Relaxed point defects in Pd15AuSb4 (P4/mmm)

Each is one defect in a periodic cell, named by the atoms that it adds and removes. Nearby atoms may have rearranged, and its site needn't be the most stable one. Unless it was free, the lattice is the bulk crystal's, which may come from another functional.

One Pd vacancy (Au5Pd74Sb20), relaxed in r2SCAN:
99
Lattice="8.0345 -4.0173 0 4.0173 8.0345 0 4.0173 20.0863 19.9885" pbc="T T T"
Au 6.035 -2.016 0.024
Pd 4.019 -0.008 0.009
Pd 8.042 0.002 0.009
Au 2 1.998 0.024
Au 6.026 2.008 0.01
Au 10.051 2.019 0.023
Pd 4.01 4.016 0.009
Pd 8.033 4.025 0.008
Au 6.016 6.034 0.023
Pd 4.017 8.034 0.045
Pd 6.053 -0.008 1.993
Pd 4.011 1.985 1.992
Pd 8.043 2.033 1.992
Pd 2.012 4.017 2.002
Pd 6.004 4.025 1.993
Pd 8.035 6.026 2.003
Pd 10.059 4.025 2.054
Pd 4.011 6.041 2.053
Pd 12.06 6.011 2.054
Pd 6.014 8.027 2.055
Sb 6.028 2.008 3.794
Sb 2.017 6.039 3.825
Sb 6.012 6.032 3.826
Sb 10.059 6.017 3.825
Sb 6.02 10.028 3.825
Pd 4.001 3.961 4.059
Pd 7.98 4.035 4.059
Pd 8.095 8.018 4.058
Pd 12.074 8.092 4.058
Pd 10.07 4.029 5.889
Pd 4.008 6.051 5.889
Pd 6.006 8.023 5.891
Pd 4.032 10.017 5.888
Pd 6.009 4.024 6.023
Pd 8.037 6.027 6.023
Pd 10.066 8.027 6.022
Pd 8.033 10.024 6.023
Pd 12.057 10.063 6.024
Pd 6.028 12.052 6.025
Sb 6.011 6.04 7.914
Sb 10.063 6.01 7.912
Sb 6.015 10.025 7.913
Sb 10.045 10.042 7.95
Sb 6.041 14.077 7.914
Pd 4.018 8.034 7.955
Pd 8.024 8.034 8.015
Pd 4.019 12.037 8.014
Pd 8.036 12.068 8.014
Pd 12.069 12.053 8.015
Pd 6.018 8.033 9.979
Pd 10.047 8.032 9.991
Pd 4.018 10.034 9.978
Pd 8.032 10.041 9.99
Pd 6.026 12.052 9.976
Pd 10.04 12.055 9.988
Pd 4.019 14.063 9.991
Pd 8.033 14.069 9.982
Pd 12.053 14.061 9.977
Pd 6.033 16.069 9.982
Sb 10.041 10.044 12.03
Pd 4.025 12.044 11.963
Pd 8.025 12.056 11.963
Pd 12.052 12.061 11.963
Sb 6.025 14.06 12.035
Sb 10.042 14.061 12.037
Pd 8.034 16.071 11.967
Pd 12.043 16.061 11.963
Sb 6.024 18.078 12.037
Sb 10.04 18.079 12.037
Pd 10.041 12.05 13.972
Pd 4.015 14.06 13.967
Pd 8.036 14.06 13.976
Pd 12.051 14.059 13.983
Pd 6.023 16.066 13.975
Pd 10.04 16.07 13.98
Pd 8.03 18.077 13.982
Pd 12.05 18.078 13.971
Pd 6.023 20.089 13.968
Pd 10.04 20.087 13.983
Pd 4.014 16.063 15.929
Pd 8.029 16.067 15.932
Pd 12.052 16.073 15.927
Pd 8.026 20.091 15.93
Pd 12.052 20.085 15.93
Sb 10.041 14.061 16.195
Sb 6.023 18.079 16.195
Sb 10.042 18.08 16.194
Sb 14.059 18.078 16.197
Sb 10.041 22.096 16.196
Pd 10.045 16.071 18.009
Pd 4.014 18.081 18.009
Pd 8.034 18.078 18.008
Pd 12.051 18.074 18.011
Pd 6.019 20.084 18.012
Pd 10.043 20.083 18.007
Pd 14.058 20.087 18.01
Pd 8.031 22.092 18.01
Pd 12.054 22.097 18.009
Pd 10.037 24.108 18.008

One Au vacancy (Au4Pd75Sb20), relaxed in r2SCAN:
99
Lattice="8.0345 -4.0173 0 4.0173 8.0345 0 4.0173 20.0863 19.9885" pbc="T T T"
Pd 8.002 0.014 0.003
Au 6.037 2.013 0.006
Au 10.037 2.02 0.004
Pd 4.036 4.043 0.004
Pd 8.035 4.017 0
Pd 4.005 2.004 1.892
Pd 2.009 3.991 1.869
Pd 12.071 6.023 1.878
Pd 6.024 8.056 1.876
Pd 6.035 0.004 2.033
Pd 8.032 2.002 2.02
Pd 6.022 4.017 2.009
Pd 10.056 4.011 2
Pd 4.02 6.029 2.023
Pd 8.039 6.037 1.982
Sb 6.037 10.029 3.655
Sb 5.997 2.015 3.797
Sb 2.007 6 3.786
Sb 10.074 6.026 3.778
Sb 6.025 6.051 3.779
Pd 3.925 3.945 4.037
Pd 8.057 4.073 4.041
Pd 7.938 8.045 4.042
Pd 12.186 7.942 4.051
Pd 4.074 8.143 4.057
Pd 10.048 8.017 5.846
Pd 6.025 4.043 5.934
Pd 3.997 6.028 5.88
Pd 12.047 10.04 5.911
Pd 10.047 4.029 5.99
Pd 8.029 10.049 6.021
Pd 8.047 6.027 6.058
Pd 6.037 8.024 6.072
Pd 4.036 10.045 6.116
Pd 6.022 12.052 6.136
Sb 6.04 6.031 7.93
Sb 10.051 6.018 7.939
Sb 10.023 10.085 7.901
Sb 6.007 14.069 7.925
Pd 3.987 7.912 8.011
Pd 8.172 8.071 8.015
Sb 6.05 10.023 7.958
Pd 12.03 11.958 8.01
Pd 8.135 12.137 8.011
Pd 3.844 12.156 8.019
Pd 6.019 12.066 9.821
Pd 6.03 8.046 9.931
Pd 4.015 10.041 9.884
Pd 12.04 14.053 9.886
Pd 8.035 10.043 9.994
Pd 6.026 16.069 9.994
Pd 10.039 12.04 10.057
Pd 4.02 14.063 10.105
Pd 8.046 14.067 10.103
Pd 10.05 8.02 10.167
Sb 10.019 10.064 12.031
Pd 4.191 11.948 11.97
Pd 7.897 12.016 11.973
Pd 12.082 12.174 11.978
Sb 6.018 14.069 12.049
Pd 11.951 15.984 11.977
Pd 8.056 16.162 11.979
Sb 10.029 14.055 12.059
Sb 10.063 18.036 12.087
Sb 6.045 18.069 12.063
Pd 10.032 12.062 13.916
Pd 3.998 14.058 13.872
Pd 8.022 14.059 13.931
Pd 6.029 20.086 13.852
Pd 6.022 16.057 13.998
Pd 12.057 18.072 13.967
Pd 12.072 14.058 14.108
Pd 10.044 16.043 14.054
Pd 8.039 18.081 14.078
Pd 10.038 20.104 14.143
Pd 3.961 15.96 15.931
Pd 8.012 16.013 15.948
Pd 12.149 20.076 15.946
Pd 7.9 20.179 15.937
Pd 12.144 16.141 15.951
Sb 10.044 14.035 16.209
Sb 6.028 18.104 16.203
Sb 10.072 18.071 16.192
Sb 10.012 22.095 16.21
Sb 14.049 18.092 16.334
Pd 10.047 16.069 17.98
Pd 4.014 18.074 17.966
Pd 8.037 18.085 17.968
Pd 10.034 20.083 17.955
Pd 12.048 22.084 18.006
Pd 10.03 24.109 17.989
Pd 12.064 18.083 18.097
Pd 6.025 20.113 18.119
Pd 14.062 20.065 18.113
Pd 8.015 22.098 18.11
Au 10.032 18.073 19.983
Pd 8.067 20.072 19.986
Pd 16.05 24.077 19.985
Au 10.049 26.101 19.985

One Sb vacancy (Au5Pd75Sb19), relaxed in r2SCAN:
99
Lattice="8.0345 -4.0173 0 4.0173 8.0345 0 4.0173 20.0863 19.9885" pbc="T T T"
Au 6.025 -1.991 0.012
Pd 0.012 0.007 0.011
Pd 4.022 0.002 0.012
Pd 8.016 -0.001 0.009
Au 2.011 2.003 0.009
Au 6.02 2.014 0.013
Au 10.046 2.012 0.013
Pd 4.042 4.017 0.015
Pd 8.013 4.022 0.011
Au 6.031 6.022 0.019
Pd 6.041 0.001 2.039
Pd 4.018 2.009 2.009
Pd 8.017 2.013 2.013
Pd 2.004 4.016 1.964
Pd 10.053 4.02 1.961
Pd 4.033 6.025 2.023
Pd 8.034 6.028 2.019
Pd 12.063 6.033 2.026
Pd 6.017 8.049 2.025
Pd 6.031 4.026 2.075
Sb 2.009 6.014 3.806
Sb 10.071 6.03 3.836
Sb 6.008 2.016 3.859
Sb 6.033 6.068 3.857
Sb 6.014 10.033 3.885
Pd 3.881 3.977 4.067
Pd 8.183 4.012 4.069
Pd 3.924 8.041 4.09
Pd 8.024 8.049 4.054
Pd 12.165 8.051 4.099
Pd 6.024 4.068 5.809
Pd 10.055 8.031 5.915
Pd 3.973 6.015 5.962
Pd 8.08 6.019 6.011
Pd 6.041 8.08 5.982
Pd 4.018 10.019 6.044
Pd 12.035 10.047 6.039
Pd 8.043 10.05 6.075
Pd 10.013 3.974 6.21
Pd 6.031 11.945 6.191
Sb 6.022 6.13 7.883
Sb 10.096 6.058 7.933
Sb 9.984 9.991 7.913
Sb 6.062 13.939 7.934
Pd 4.139 8.021 8.009
Pd 8.061 8.003 8.013
Pd 3.928 12.039 8.02
Pd 8.233 12.118 8.031
Pd 11.772 12.056 8.029
Pd 5.993 16.016 9.746
Pd 6.027 12.016 9.831
Pd 8.055 10.054 9.903
Pd 6.039 8.044 10.002
Pd 4.022 10.018 9.959
Pd 12.009 10.048 10.005
Pd 12.092 14.054 10.003
Pd 10.055 8.023 10.078
Pd 8.014 14.057 10.068
Pd 10.052 12.102 10.239
Sb 10.02 18.05 11.92
Sb 10.014 10.035 11.997
Pd 4.131 12.039 11.966
Pd 7.859 11.964 11.978
Pd 12.282 12.054 11.974
Sb 6.018 14.012 12
Sb 10.051 14.149 11.991
Pd 7.867 16.088 11.958
Pd 12.047 16.12 11.973
Sb 6.049 18.093 12.004
Pd 10.049 12.079 13.768
Pd 3.991 14.059 13.94
Pd 8.038 14.065 13.901
Pd 12.046 14.062 13.945
Pd 10.03 16.107 13.899
Pd 6.032 20.069 13.923
Pd 8.034 18.077 13.956
Pd 12.084 18.081 14.038
Pd 10.044 20.088 14.101
Pd 6.023 16.057 14.154
Pd 12.034 16.032 15.914
Pd 3.865 16.062 15.901
Pd 8.135 16.052 15.93
Pd 7.964 20.091 15.927
Pd 12.177 20.148 15.904
Sb 10.054 14.076 16.216
Sb 6.024 18.079 16.168
Sb 10.043 18.084 16.172
Sb 14.045 18.074 16.189
Sb 10.044 22.091 16.159
Pd 10.038 24.108 17.947
Pd 10.054 16.076 18.032
Pd 4.03 18.069 18.004
Pd 8.031 18.077 17.995
Pd 12.043 18.087 17.978
Pd 6.016 20.09 18.007
Pd 10.043 20.087 17.962
Pd 14.058 20.085 18.048
Pd 8.047 22.098 17.989
Pd 12.037 22.1 18.01
